Relaxed crystal structures

Sr3GaO (Imma), relaxed in r2SCAN:
{"group": "Imma", "cell": {"a": 7.295, "b": 10.057, "c": 7.306}, "sites": [["Sr", "4e", 0, 0.25, 0.0521], ["Sr", "8g", 0.25, 0.5275, 0.25], ["Ga", "4e", 0, 0.25, 0.5025], ["O", "4a", 0, 0, 0]]}

V5Ga3O (P63/mcm), relaxed in r2SCAN:
{"group": "P6_3/mcm", "cell": {"a": 7.378, "c": 4.982}, "sites": [["V", "4d", "1/3", "2/3", 0], ["V", "6g", 0.2302, 0, 0.25], ["Ga", "6g", 0.5897, 0, 0.25], ["O", "2b", 0, 0, 0]]}

Sr5GaO2 (Cmmm), relaxed in r2SCAN:
{"group": "Cmmm", "cell": {"a": 5.146, "b": 15.49, "c": 5.341}, "sites": [["Sr", "2a", 0, 0, 0], ["Sr", "4i", 0, 0.3318, 0], ["Sr", "4j", 0, 0.1415, 0.5], ["Ga", "2c", 0.5, 0, 0.5], ["O", "4i", 0, 0.164, 0]]}

La3GaO (Pm-3m), relaxed in r2SCAN:
{"group": "Pm-3m", "cell": {"a": 5.009}, "sites": [["La", "3c", 0, 0.5, 0.5], ["Ga", "1a", 0, 0, 0], ["O", "1b", 0.5, 0.5, 0.5]]}

La4Ga2O (I4/mmm), relaxed in r2SCAN:
{"group": "I4/mmm", "cell": {"a": 4.863, "c": 16.467}, "sites": [["La", "4c", 0, 0.5, 0], ["La", "4e", 0, 0, 0.1802], ["Ga", "4e", 0, 0, 0.3661], ["O", "2a", 0, 0, 0]]}

Eu3GaO (Pm-3m), relaxed in r2SCAN:
{"group": "Pm-3m", "cell": {"a": 4.946}, "sites": [["Eu", "3c", 0, 0.5, 0.5], ["Ga", "1a", 0, 0, 0], ["O", "1b", 0.5, 0.5, 0.5]]}

Eu3GaO (Imma), relaxed in r2SCAN:
{"group": "Imma", "cell": {"a": 6.993, "b": 9.836, "c": 7.038}, "sites": [["Eu", "4e", 0, 0.25, 0.0721], ["Eu", "8g", 0.25, 0.5356, 0.25], ["Ga", "4e", 0, 0.25, 0.5094], ["O", "4a", 0, 0, 0]]}

Ca3GaO (Imma), relaxed in r2SCAN:
{"group": "Imma", "cell": {"a": 6.796, "b": 9.385, "c": 6.802}, "sites": [["Ca", "4e", 0, 0.25, 0.0245], ["Ca", "8g", 0.25, 0.5129, 0.25], ["Ga", "4e", 0, 0.25, 0.5], ["O", "4a", 0, 0, 0]]}

Eu3GaO (Cmcm), relaxed in r2SCAN:
{"group": "Cmcm", "cell": {"a": 3.726, "b": 13.117, "c": 9.957}, "sites": [["Eu", "4c", 0, 0.9492, 0.25], ["Eu", "8f", 0, 0.6254, 0.0482], ["Ga", "4c", 0, 0.2501, 0.25], ["O", "4a", 0, 0, 0]]}

Eu3GaO (I4/mcm), relaxed in r2SCAN:
{"group": "I4/mcm", "cell": {"a": 6.912, "c": 10.141}, "sites": [["Eu", "4a", 0, 0, 0.25], ["Eu", "8h", 0.198, 0.698, 0], ["Ga", "4b", 0, 0.5, 0.25], ["O", "4c", 0, 0, 0]]}

Eu3GaO (P4/mbm), relaxed in r2SCAN:
{"group": "P4/mbm", "cell": {"a": 6.901, "c": 5.111}, "sites": [["Eu", "2b", 0, 0, 0.5], ["Eu", "4g", 0.2045, 0.7045, 0], ["Ga", "2c", 0, 0.5, 0.5], ["O", "2a", 0, 0, 0]]}

Eu3GaO (P21/m), relaxed in r2SCAN:
{"group": "P2_1/m", "cell": {"a": 7.401, "b": 9.975, "c": 6.843, "beta": 105.52}, "sites": [["Eu", "2e", 0.9747, 0.25, 0.884], ["Eu", "2e", 0.4742, 0.25, 0.9116], ["Eu", "4f", 0.3105, 0.0394, 0.2395], ["Eu", "4f", 0.8141, 0.0571, 0.261], ["Ga", "2e", 0.1685, 0.25, 0.5009], ["Ga", "2e", 0.5831, 0.25, 0.5006], ["O", "2a", 0, 0, 0], ["O", "2b", 0.5, 0, 0]]}
